Relaxed structures from a DFT study of gaseous SnF(OH); name: fluoro(hydroxo)tin

They can include metastable forms and fragments. An ion may have rearranged or come apart. Learned potentials proposed many of the starting structures.

The neutral form of SnF(OH) (1 F, 1 H, 1 O and 1 Sn atoms, singlet), relaxed in ωB97X-D3(BJ):
4
pbc="F F F"
Sn -1.087 -0.63 -0.083
F -0.197 -0.024 -1.712
O 0.277 0.104 1.119
H 1.007 0.55 0.676

The cation of SnF(OH) (1 F, 1 H, 1 O and 1 Sn atoms, charge +1, doublet), relaxed in ωB97X-D3(BJ):
4
pbc="F F F"
Sn -0.217 -0.795 -0.459
F -1.07 -0.005 -1.925
O 0.412 0.539 0.788
H 0.875 0.261 1.597

The anion of SnF(OH) (1 F, 1 H, 1 O and 1 Sn atoms, charge -1, doublet), relaxed in ωB97X-D3(BJ):
4
pbc="F F F"
Sn -1.292 -0.1 -0.251
F 0.153 -0.103 -1.691
O 0.149 0.09 1.205
H 0.99 0.113 0.737
